Relaxed point defects in BiCuOTe (P4/nmm)

Each is one defect in a periodic cell, named by the atoms that it adds and removes. Nearby atoms may have rearranged, and its site needn't be the most stable one. Unless it was free, the lattice is the bulk crystal's, which may come from another functional.

One Cu vacancy (Bi16Cu15O16Te16), relaxed in r2SCAN:
63
Lattice="-8.0527 -8.0527 0 0 8.0527 9.6438 -16.1053 16.1053 19.2877" pbc="T T T"
Bi -7.025 -3.079 3.613
Bi -3.03 1.007 3.615
O -9.059 -3.02 4.822
O -7.031 -0.992 4.823
O -5.033 1.007 4.826
O -3.035 3.005 4.823
Bi -9 -0.985 6.03
Bi -5.033 3.002 6.057
Te -7.016 1.007 7.941
Te -7.052 5.032 7.929
Te -3.014 5.032 7.929
Te -11.051 1.007 7.962
Cu -13.086 1.007 9.644
Cu -11.067 3.025 9.644
Cu -7.064 3.038 9.644
Cu -9.059 5.033 9.644
Cu -5.033 4.965 9.63
Cu -7.051 7.041 9.644
Cu -3.015 7.041 9.644
Cu -8.991 1.007 9.658
Te -13.086 3.041 11.326
Te -5.033 7.025 11.326
Te -9.058 3.025 11.359
Te -9.06 7.04 11.359
Bi -11.09 9.059 13.231
Bi -15.077 5.092 13.257
Bi -11.094 5.092 13.257
Bi -7.036 9.059 13.259
O -9.047 9.059 14.443
O -17.112 5.033 14.466
O -13.086 5.045 14.488
O -15.084 7.061 14.465
O -11.087 7.061 14.465
O -13.086 9.059 14.461
O -11.087 11.057 14.465
O -7.031 11.058 14.466
Bi -17.171 7.067 15.674
Bi -13.086 7.056 15.673
Bi -13.086 11.063 15.673
Bi -9 11.051 15.674
Te -19.155 9.059 17.585
Te -15.12 9.059 17.605
Te -15.104 13.086 17.573
Te -11.067 13.086 17.573
Cu -17.18 9.059 19.302
Cu -19.107 11.09 19.288
Cu -15.104 11.078 19.288
Cu -17.112 13.086 19.288
Cu -13.086 13.154 19.274
Cu -15.117 15.081 19.288
Cu -11.054 15.081 19.288
Te -21.138 11.042 20.99
Te -17.113 11.078 21.003
Te -17.111 15.093 21.003
Te -13.086 15.129 20.99
Bi -19.146 13.027 22.901
Bi -15.081 17.112 22.875
O -21.138 13.074 24.132
O -19.14 15.114 24.11
O -17.124 17.112 24.087
O -15.084 19.11 24.109
Bi -21.138 15.116 25.344
Bi -17.171 19.104 25.318
